Relaxed structures: ScOBr on PdS2

In the stack, the two sheets are strained by up to about 3% to share a cell.

The stack (Br24O24Pd12S24Sc24), relaxed in r2SCAN+rVV10:
108
Lattice="10.8506 0 0 0 16.0071 0 0 0 24.4066" pbc="T T F"
S 4.836 8.533 6.946
S 7.558 10.144 6.947
S 4.836 13.868 6.936
S 7.555 15.475 6.936
S 4.84 3.19 6.964
S 10.271 3.191 6.975
S 2.128 4.811 6.976
S 7.558 4.81 6.963
S 10.273 8.531 6.966
S 2.128 10.145 6.967
S 10.274 13.864 6.966
S 2.128 15.478 6.965
Pd 5.426 5.33 7.646
Pd 8.142 8.005 7.643
Pd 5.428 10.668 7.645
Pd 8.141 13.34 7.646
Pd 5.43 16.003 7.639
Pd 2.712 2.669 7.661
Pd 8.137 2.67 7.652
Pd 10.849 5.334 7.665
Pd 2.714 8.004 7.657
Pd 0 10.671 7.666
Pd 2.714 13.34 7.659
Pd 0.001 16.005 7.658
S 3.306 0.527 8.318
S 8.711 0.523 8.307
S 6.007 2.137 8.334
S 3.3 5.865 8.341
S 8.714 5.866 8.34
S 0.581 7.476 8.339
S 6.01 7.471 8.295
S 3.302 11.193 8.334
S 8.71 11.19 8.332
S 0.582 12.816 8.345
S 6.006 12.821 8.302
S 0.581 2.139 8.353
Br 2.103 0.162 11.636
Br 5.738 0.161 11.614
Br 2.116 4.166 11.616
Br 5.735 4.183 11.613
Br 9.355 4.157 11.62
Br 2.127 8.179 11.622
Br 9.347 8.177 11.613
Br 2.116 12.181 11.637
Br 9.355 12.193 11.637
Br 9.364 0.163 11.651
Br 5.732 8.193 11.651
Br 5.734 12.151 11.65
Sc 0.312 0.171 13.607
Sc 3.926 0.171 13.591
Sc 7.543 0.17 13.597
Sc 0.311 4.171 13.589
Sc 3.926 4.174 13.587
Sc 7.543 4.172 13.588
Sc 0.31 8.174 13.587
Sc 3.926 8.176 13.602
Sc 7.544 8.174 13.598
Sc 0.311 12.178 13.6
Sc 3.925 12.175 13.604
Sc 7.545 12.175 13.603
O 0.31 2.173 14.223
O 3.927 2.172 14.217
O 7.542 2.172 14.219
O 0.31 6.174 14.216
O 3.927 6.173 14.221
O 7.544 6.173 14.219
O 0.31 10.175 14.219
O 3.926 10.175 14.226
O 7.545 10.174 14.224
O 0.31 14.177 14.226
O 3.927 14.178 14.221
O 7.543 14.177 14.222
O 2.123 0.171 14.783
O 5.734 0.172 14.774
O 9.349 0.172 14.788
O 2.119 4.172 14.774
O 5.734 4.172 14.772
O 9.352 4.173 14.774
O 2.115 8.173 14.778
O 5.736 8.173 14.788
O 9.356 8.173 14.774
O 2.118 12.175 14.784
O 5.735 12.177 14.788
O 9.353 12.175 14.782
Sc 2.119 2.173 15.405
Sc 5.735 2.173 15.403
Sc 9.352 2.174 15.405
Sc 2.117 6.172 15.404
Sc 5.736 6.173 15.405
Sc 9.353 6.172 15.403
Sc 2.117 10.174 15.407
Sc 5.736 10.174 15.408
Sc 9.354 10.174 15.405
Sc 2.119 14.177 15.408
Sc 5.735 14.178 15.406
Sc 9.352 14.178 15.407
Br 0.31 2.172 17.37
Br 3.927 2.17 17.369
Br 7.544 2.172 17.37
Br 0.309 6.173 17.369
Br 3.927 6.172 17.37
Br 7.545 6.173 17.37
Br 0.309 10.175 17.37
Br 3.926 10.173 17.371
Br 7.545 10.175 17.371
Br 0.31 14.177 17.371
Br 3.927 14.176 17.371
Br 7.544 14.177 17.371
